Relaxed structures: R-3m LaCuO2(01-12) on P4/nmm LaCuOS(102)

2 cells of LaCuO2(01-12) on 1 of LaCuOS(102), with [2-1-10] along [010]; the film is strained by +3.5% and −4.2% in the plane and +1.1% along its normal. The learned potential PET-MAD placed the film on the substrate, for up to three pairs of terminations. DFT then relaxed up to 6 Å on each side of the interface, with the rest of the substrate held and the rest of the film rigid, and the same atoms of each slab alone.

The interface (26 Cu, 26 La, 38 O and 14 S atoms), relaxed in r2SCAN+rVV10:
104
Lattice="3.9645 0 0 0 11.5979 0 0 0 50.4" pbc="T T F"
O 0 1.165 6.598
Cu 0.004 7.125 7.178
S 0.002 9.42 7.197
La 3.963 3.402 7.281
La 1.979 0.236 7.383
S 1.986 5.981 7.456
O 1.982 2.492 8.064
Cu 1.983 8.502 8.181
O 0 3.828 9.526
Cu 0.002 9.699 9.544
S 0.006 0.429 10.045
La 3.962 6.136 10.122
La 1.981 2.91 10.422
S 1.986 8.666 10.518
Cu 1.984 11.006 10.946
O 1.982 5.188 10.971
Cu 0 0.756 12.414
O 0 6.555 12.414
S 0 3.095 12.939
La 0 8.835 12.995
La 1.982 5.631 13.28
S 1.982 11.371 13.335
Cu 1.982 2.112 13.861
O 1.982 7.911 13.861
Cu 0 3.467 15.307
O 0 9.266 15.307
S 0 5.806 15.833
La 0 11.545 15.888
S 1.982 2.483 16.229
La 1.982 8.342 16.173
Cu 1.982 4.822 16.754
O 1.982 10.621 16.754
O 0 0.378 18.201
Cu 0 6.177 18.201
S 0 8.516 18.726
La 0 2.657 18.782
S 1.982 5.194 19.122
La 1.982 11.052 19.066
O 1.982 1.733 19.647
Cu 1.982 7.532 19.647
O 3.958 3.109 21.112
Cu 0.006 8.829 21.106
S 0.013 11.203 21.493
La 0.004 5.367 21.773
La 1.976 2.158 21.932
S 1.998 7.834 22.06
Cu 1.967 10.145 22.455
O 1.98 4.424 22.642
Cu 3.908 11.292 23.794
O 0.04 5.791 24.159
S 3.722 2.171 24.592
La 0.118 8.116 24.755
S 2.018 10.459 24.808
Cu 1.707 1.078 24.85
La 1.978 4.844 24.969
O 2.096 7.15 25.704
O 0.23 9.049 27.046
O 1.146 3.523 27.109
La 2.933 2.093 27.695
Cu 0.542 10.732 27.655
La 2.261 8.007 27.932
Cu 0.675 5.015 27.955
O 0.889 0.772 28.347
O 0.285 6.623 28.597
O 2.792 2.234 30.04
O 2.411 8.031 30.36
La 0.751 0.96 30.832
Cu 2.635 3.835 30.823
La 0.471 6.715 30.948
Cu 2.561 9.683 30.99
O 2.478 5.407 31.642
O 2.71 11.358 31.579
O 0.614 1.192 33.326
O 0.614 6.991 33.326
Cu 0.612 2.835 34.022
La 2.595 5.738 34.022
Cu 0.612 8.634 34.022
La 2.595 11.537 34.022
O 0.612 4.481 34.715
O 0.612 10.28 34.715
O 2.596 0.03 36.447
O 2.596 5.829 36.447
Cu 2.594 1.673 37.143
La 0.613 4.576 37.143
Cu 2.594 7.472 37.143
La 0.613 10.375 37.143
O 2.595 3.32 37.836
O 2.595 9.119 37.836
O 0.614 4.739 39.546
O 0.614 10.538 39.546
Cu 0.612 0.569 40.276
La 2.593 3.493 40.258
Cu 0.612 6.368 40.276
La 2.593 9.291 40.258
O 0.613 2.21 40.996
O 0.613 8.009 40.996
O 2.595 3.705 42.613
O 2.595 9.504 42.613
Cu 2.596 5.382 43.208
Cu 2.596 11.181 43.208
La 0.613 2.326 43.318
La 0.613 8.125 43.318
O 2.597 1.227 43.881
O 2.597 7.026 43.881

The strained slab of R-3m LaCuO2(01-12) alone (12 Cu, 12 La and 24 O atoms), relaxed in r2SCAN+rVV10:
48
Lattice="3.9645 0 0 0 11.5979 0 0 0 30.24" pbc="T T F"
O 0.623 3.148 6.783
O 0.62 8.947 6.783
La 2.604 2.038 7.37
La 2.602 7.837 7.37
Cu 0.622 4.79 7.457
Cu 0.622 10.588 7.457
O 0.622 0.662 8.066
O 0.621 6.461 8.066
O 2.604 2.191 9.688
O 2.603 7.99 9.688
La 0.621 0.9 10.436
Cu 2.604 3.826 10.405
La 0.62 6.699 10.436
Cu 2.603 9.625 10.405
O 2.603 5.446 11.146
O 2.604 11.245 11.146
O 0.621 1.092 12.866
O 0.621 6.891 12.866
Cu 0.619 2.736 13.562
La 2.603 5.639 13.562
Cu 0.619 8.534 13.562
La 2.603 11.438 13.562
O 0.62 4.382 14.255
O 0.62 10.181 14.255
O 2.603 5.73 15.988
O 2.603 11.529 15.988
Cu 2.601 1.574 16.683
La 0.62 4.477 16.683
Cu 2.601 7.373 16.683
La 0.62 10.276 16.683
O 2.602 3.22 17.377
O 2.602 9.019 17.377
O 0.621 4.639 19.086
O 0.621 10.438 19.086
Cu 0.619 0.469 19.817
La 2.601 3.393 19.798
Cu 0.619 6.268 19.817
La 2.601 9.192 19.798
O 0.621 2.111 20.536
O 0.621 7.91 20.536
O 2.603 3.605 22.153
O 2.603 9.404 22.153
Cu 2.604 5.283 22.749
Cu 2.604 11.082 22.749
La 0.621 2.227 22.858
La 0.621 8.026 22.858
O 2.604 1.128 23.422
O 2.604 6.927 23.422
